Relaxed structures: Pm-3m HfRu(100) on Fm-3m LiF(100)

4 cells of HfRu(100) on 5 of LiF(100), with [001] along [01-3]; the film is strained by −2.6% and −2.6% in the plane and +1.7% along its normal. The learned potential PET-MAD placed the film on the substrate, for up to three pairs of terminations. DFT then relaxed up to 6 Å on each side of the interface, with the rest of the substrate held and the rest of the film rigid, and the same atoms of each slab alone.

The interface (45 F, 16 Hf, 45 Li and 16 Ru atoms), relaxed in r2SCAN+rVV10:
122
Lattice="2.8046 5.6093 0 -5.6093 2.8046 0 0 0 43.2" pbc="T T F"
F -1.398 1.402 6.797
F -4.202 4.207 6.797
F -1.398 4.207 6.797
F 1.407 4.207 6.797
F -1.398 7.011 6.797
Li -2.803 2.803 6.879
Li 0.001 2.803 6.879
Li -2.803 5.607 6.879
Li 0.001 5.607 6.879
Li -2.803 8.412 6.879
Li -1.398 1.404 8.812
F -5.607 2.804 8.823
F -2.802 2.804 8.823
F 0.003 2.804 8.823
Li -4.203 4.209 8.812
Li -1.398 4.209 8.812
Li 1.407 4.209 8.812
F -2.802 5.609 8.823
F 0.003 5.609 8.823
Li -1.398 7.013 8.812
Li 0 0 10.812
F -1.402 1.402 10.812
Li -2.805 2.805 10.812
Li 0 2.805 10.812
F -4.207 4.207 10.812
F -1.402 4.207 10.812
F 1.402 4.207 10.812
Li -2.805 5.609 10.812
Li 0 5.609 10.812
F -1.402 7.012 10.812
F 0 0 12.795
Li -1.402 1.402 12.795
F -2.805 2.805 12.795
F 0 2.805 12.795
Li -4.207 4.207 12.795
Li -1.402 4.207 12.795
Li 1.402 4.207 12.795
F -2.805 5.609 12.795
F 0 5.609 12.795
Li -1.402 7.012 12.795
Li 0 0 14.778
F -1.402 1.402 14.778
Li -2.805 2.805 14.778
Li 0 2.805 14.778
F -4.207 4.207 14.778
F -1.402 4.207 14.778
F 1.402 4.207 14.778
Li -2.805 5.609 14.778
Li 0 5.609 14.778
F -1.402 7.012 14.778
F 0 0 16.762
Li -1.402 1.402 16.762
F -2.805 2.805 16.762
F 0 2.805 16.762
Li -4.207 4.207 16.762
Li -1.402 4.207 16.762
Li 1.402 4.207 16.762
F -2.805 5.609 16.762
F 0 5.609 16.762
Li -1.402 7.012 16.762
F -1.395 1.406 18.748
Li -2.808 2.793 18.75
Li 0.008 2.804 18.749
F -4.204 4.199 18.748
F 1.399 4.215 18.748
Li -2.816 5.61 18.749
Li 0 5.619 18.749
Li 2.803 5.609 18.739
F -1.41 7.008 18.748
F -1.402 4.207 18.756
F -2.811 2.771 20.743
F 0.034 2.8 20.743
Li -1.404 4.207 20.714
F -2.84 5.615 20.743
F 0.005 5.645 20.743
F -0.001 0.001 20.757
Li -1.369 1.4 20.752
Li -4.212 4.174 20.752
Li 1.405 4.241 20.753
Li -1.438 7.015 20.752
F -1.403 4.208 22.584
Li -2.703 2.782 22.717
Li 0.019 2.912 22.718
Li -2.827 5.504 22.717
Li -0.104 5.633 22.716
F -1.311 1.484 22.814
F -4.127 4.114 22.814
F 1.32 4.302 22.815
F -1.496 6.932 22.814
Li -0.001 0.001 22.952
Ru -0.789 2.026 25.185
Ru -3.587 3.592 25.184
Ru 0.777 4.823 25.184
Ru -2.021 6.389 25.184
Hf -1.405 4.208 26.536
Hf 1.4 2.805 26.592
Hf 2.801 5.61 26.622
Hf -0.003 7.012 26.592
Ru -0.704 2.111 28.287
Ru -3.502 3.506 28.287
Ru 0.691 4.909 28.287
Ru -2.107 6.304 28.287
Hf -0.003 0.001 29.877
Hf -2.808 1.403 29.87
Hf 1.399 2.806 29.871
Hf -1.405 4.208 29.862
Ru -0.704 2.104 31.522
Ru -3.509 3.507 31.522
Ru 0.698 4.909 31.522
Ru -2.107 6.311 31.522
Hf -0.001 0.002 33.156
Hf -2.806 1.404 33.156
Hf 1.401 2.806 33.156
Hf -1.403 4.208 33.156
Ru -0.703 2.103 34.858
Ru -3.507 3.505 34.858
Ru 0.7 4.907 34.858
Ru -2.105 6.31 34.858
Hf 0.003 0.009 36.466
Hf -2.801 1.411 36.466
Hf 1.406 2.814 36.466
Hf -1.399 4.216 36.466

The strained slab of Pm-3m HfRu(100) alone (16 Hf and 16 Ru atoms), relaxed in r2SCAN+rVV10:
32
Lattice="2.8046 5.6093 0 -5.6093 2.8046 0 0 0 25.6" pbc="T T F"
Ru -0.708 2.106 7.172
Ru -3.513 3.508 7.172
Ru 0.694 4.91 7.172
Ru -2.11 6.312 7.172
Hf 1.395 2.807 8.55
Hf -1.409 4.209 8.55
Hf 2.798 5.611 8.55
Hf -0.007 7.014 8.55
Ru -0.708 2.106 10.257
Ru -3.513 3.508 10.257
Ru 0.694 4.91 10.257
Ru -2.111 6.312 10.257
Hf 1.395 2.807 11.835
Hf -1.409 4.21 11.835
Hf 2.798 5.612 11.835
Hf -0.007 7.014 11.835
Ru -0.708 2.106 13.488
Ru -3.513 3.509 13.488
Ru 0.694 4.911 13.488
Ru -2.11 6.313 13.488
Hf -0.005 0.003 15.122
Hf -2.809 1.405 15.122
Hf 1.398 2.808 15.122
Hf -1.407 4.21 15.122
Ru -0.706 2.104 16.824
Ru -3.511 3.507 16.824
Ru 0.696 4.909 16.824
Ru -2.108 6.311 16.824
Hf 0 0.011 18.432
Hf -2.805 1.413 18.432
Hf 1.402 2.815 18.432
Hf -1.403 4.218 18.432

The interface (45 F, 16 Hf, 45 Li and 16 Ru atoms), relaxed in r2SCAN+rVV10:
122
Lattice="2.8046 5.6093 0 -5.6093 2.8046 0 0 0 43.2" pbc="T T F"
F -1.398 1.402 6.645
F -4.202 4.207 6.645
F -1.398 4.207 6.645
F 1.407 4.207 6.645
F -1.398 7.011 6.645
Li -2.803 2.803 6.727
Li 0.001 2.803 6.727
Li -2.803 5.607 6.727
Li 0.001 5.607 6.727
Li -2.803 8.412 6.727
Li -1.398 1.404 8.66
F -5.607 2.804 8.671
F -2.802 2.804 8.671
F 0.003 2.804 8.671
Li -4.203 4.209 8.66
Li -1.398 4.209 8.66
Li 1.407 4.209 8.66
F -2.802 5.609 8.671
F 0.003 5.609 8.671
Li -1.398 7.013 8.66
Li 0 0 10.66
F -1.402 1.402 10.66
Li -2.805 2.805 10.66
Li 0 2.805 10.66
F -4.207 4.207 10.66
F -1.402 4.207 10.66
F 1.402 4.207 10.66
Li -2.805 5.609 10.66
Li 0 5.609 10.66
F -1.402 7.012 10.66
F 0 0 12.643
Li -1.402 1.402 12.643
F -2.805 2.805 12.643
F 0 2.805 12.643
Li -4.207 4.207 12.643
Li -1.402 4.207 12.643
Li 1.402 4.207 12.643
F -2.805 5.609 12.643
F 0 5.609 12.643
Li -1.402 7.012 12.643
Li 0 0 14.627
F -1.402 1.402 14.627
Li -2.805 2.805 14.627
Li 0 2.805 14.627
F -4.207 4.207 14.627
F -1.402 4.207 14.627
F 1.402 4.207 14.627
Li -2.805 5.609 14.627
Li 0 5.609 14.627
F -1.402 7.012 14.627
F 0 0 16.61
Li -1.402 1.402 16.61
F -2.805 2.805 16.61
F 0 2.805 16.61
Li -4.207 4.207 16.61
Li -1.402 4.207 16.61
Li 1.402 4.207 16.61
F -2.805 5.609 16.61
F 0 5.609 16.61
Li -1.402 7.012 16.61
F -1.4 1.395 18.599
Li -2.799 2.806 18.601
Li -0.005 2.803 18.601
F -4.207 4.207 18.602
F -1.404 4.213 18.598
F 1.396 4.204 18.597
Li -2.806 5.615 18.602
Li 0 5.609 18.593
F -1.395 7.014 18.598
Li -2.803 8.407 18.602
Li -1.393 1.381 20.589
F -2.774 2.797 20.584
F -0.029 2.812 20.584
Li -4.207 4.207 20.591
Li -1.411 4.227 20.589
Li 1.383 4.197 20.593
F -2.795 5.635 20.584
F 0.001 5.608 20.61
Li -1.382 7.02 20.593
F -2.813 8.387 20.584
F -4.207 4.207 22.47
F -1.335 1.327 22.644
Li -0.03 2.759 22.568
Li -2.777 2.851 22.567
F 1.319 4.141 22.621
F -1.47 4.282 22.646
Li -2.845 5.646 22.576
Li 0.001 5.61 22.633
F -1.319 7.076 22.618
Li -2.763 8.376 22.575
Hf -0.844 1.151 25.244
Hf 1.168 3.652 25.244
Hf -1.956 4.458 25.244
Hf -1.165 7.566 25.244
Ru -4.205 4.207 26.832
Ru 0.002 5.609 26.804
Ru -1.4 2.805 27.036
Ru -2.803 7.012 27.045
Hf -0.705 0.721 28.586
Hf -3.521 2.098 28.586
Hf 0.721 3.512 28.586
Hf -2.095 4.889 28.586
Ru -1.4 2.805 30.218
Ru -4.205 4.207 30.195
Ru 0.002 5.609 30.192
Ru -2.802 7.012 30.219
Hf -0.699 0.702 31.87
Hf -3.503 2.104 31.87
Hf 0.704 3.506 31.87
Hf -2.101 4.909 31.87
Ru -1.399 2.802 33.431
Ru -4.204 4.204 33.431
Ru 0.003 5.606 33.431
Ru -2.802 7.009 33.431
Hf -0.697 0.698 35.162
Hf -3.502 2.1 35.162
Hf 0.705 3.502 35.162
Hf -2.1 4.905 35.162
Ru -1.399 2.8 36.526
Ru -4.204 4.202 36.526
Ru 0.003 5.604 36.526
Ru -2.802 7.006 36.526

The strained slab of Pm-3m HfRu(100) alone (16 Hf and 16 Ru atoms), relaxed in r2SCAN+rVV10:
32
Lattice="2.8046 5.6093 0 -5.6093 2.8046 0 0 0 25.6" pbc="T T F"
Hf -0.683 0.714 7.293
Hf -3.495 2.1 7.293
Hf 0.731 3.513 7.292
Hf -2.081 4.899 7.292
Ru -1.382 2.806 8.826
Ru -4.186 4.208 8.828
Ru 0.021 5.611 8.828
Ru -2.784 7.013 8.826
Hf -0.679 0.704 10.536
Hf -3.486 2.103 10.536
Hf 0.723 3.509 10.535
Hf -2.083 4.907 10.535
Ru -1.381 2.806 12.14
Ru -4.186 4.208 12.14
Ru 0.021 5.61 12.14
Ru -2.784 7.013 12.14
Hf -0.68 0.703 13.805
Hf -3.485 2.105 13.805
Hf 0.722 3.507 13.805
Hf -2.082 4.91 13.805
Ru -1.381 2.802 15.366
Ru -4.185 4.205 15.366
Ru 0.022 5.607 15.366
Ru -2.783 7.009 15.366
Hf -0.679 0.698 17.096
Hf -3.483 2.101 17.096
Hf 0.724 3.503 17.096
Hf -2.081 4.905 17.096
Ru -1.381 2.8 18.461
Ru -4.185 4.202 18.461
Ru 0.022 5.605 18.461
Ru -2.783 7.007 18.461
